Relaxed surfaces of Mn2P (Pnma)

Miller indices refer to the conventional cell with roughly a = 6.1 Å, b = 3.3 Å, c = 7.1 Å. A slab's termination, or an adsorbate's site, needn't be the most stable one. Unless it was free, the lattice is the bulk crystal's, which may come from another functional.

A (210) slab with N added as an adsorbate (32 Mn, 1 N and 16 P atoms, net moment 78.3 μB), relaxed in RPBE with the first 26 atoms held:
49
Lattice="7.1592 0 0 0 9.0907 0 0 0 22.2818" pbc="T T F"
P 0.937 0.397 5.89
P 2.642 4.942 5.89
Mn 2.295 2.517 6.279
Mn 1.285 7.063 6.279
Mn 6.742 2.152 6.527
Mn 0.493 4.488 6.501
Mn 3.997 6.697 6.527
Mn 3.087 9.034 6.501
P 4.546 1.616 6.95
Mn 4.684 4.092 6.971
P 6.193 6.161 6.95
Mn 6.055 8.637 6.971
P 0.957 2.921 8.227
P 2.623 7.467 8.227
Mn 1.185 0.451 8.39
Mn 2.395 4.997 8.39
Mn 3.154 2.421 8.688
Mn 0.425 6.966 8.688
Mn 4.066 0.045 8.789
Mn 6.673 4.591 8.789
Mn 5.958 2.013 9.127
Mn 4.781 6.558 9.127
P 4.525 4.1 9.397
P 6.214 8.645 9.397
P 2.634 0.886 10.384
P 0.946 5.432 10.384
Mn 1.193 2.986 10.648
Mn 2.372 7.518 10.661
Mn 0.474 0.423 10.973
Mn 3.098 4.931 10.982
Mn 4.016 2.556 11.064
Mn 6.733 7.107 11.093
Mn 5.975 4.552 11.408
Mn 4.746 9.077 11.397
P 6.197 2.08 11.557
P 4.527 6.614 11.574
Mn 2.475 0.893 12.793
P 2.614 3.295 12.757
P 0.957 8.009 12.76
Mn 1.209 5.502 13
Mn 6.641 0.534 13.294
Mn 0.41 2.891 13.26
Mn 3.957 5.067 13.338
Mn 3.134 7.404 13.263
Mn 4.839 2.512 13.511
Mn 5.883 7.053 13.515
P 4.48 0.085 13.877
P 6.164 4.611 13.901
N 2.663 5.95 14.202

A (210) slab (32 Mn and 16 P atoms, net moment 79.7 μB), relaxed in RPBE with the first 26 atoms held:
48
Lattice="7.1592 0 0 0 9.0907 0 0 0 22.2818" pbc="T T F"
P 0.937 0.397 5.89
P 2.642 4.942 5.89
Mn 2.295 2.517 6.279
Mn 1.285 7.063 6.279
Mn 6.742 2.152 6.527
Mn 0.493 4.488 6.501
Mn 3.997 6.697 6.527
Mn 3.087 9.034 6.501
P 4.546 1.616 6.95
Mn 4.684 4.092 6.971
P 6.193 6.161 6.95
Mn 6.055 8.637 6.971
P 0.957 2.921 8.227
P 2.623 7.467 8.227
Mn 1.185 0.451 8.39
Mn 2.395 4.997 8.39
Mn 3.154 2.421 8.688
Mn 0.425 6.966 8.688
Mn 4.066 0.045 8.789
Mn 6.673 4.591 8.789
Mn 5.958 2.013 9.127
Mn 4.781 6.558 9.127
P 4.525 4.1 9.397
P 6.214 8.645 9.397
P 2.634 0.886 10.384
P 0.946 5.432 10.384
Mn 1.2 2.975 10.653
Mn 2.379 7.521 10.653
Mn 0.486 0.397 10.993
Mn 3.094 4.942 10.992
Mn 4.005 2.565 11.093
Mn 6.734 7.111 11.094
Mn 5.975 4.533 11.392
Mn 4.764 9.081 11.391
P 6.204 2.065 11.557
P 4.536 6.611 11.556
Mn 2.476 0.895 12.811
P 2.612 3.37 12.827
Mn 1.103 5.441 12.809
P 0.967 7.914 12.83
Mn 6.669 0.497 13.292
Mn 0.417 2.841 13.26
Mn 4.067 5.044 13.291
Mn 3.163 7.384 13.254
Mn 4.863 2.47 13.499
Mn 5.872 7.015 13.5
P 4.515 0.047 13.895
P 6.221 4.595 13.894
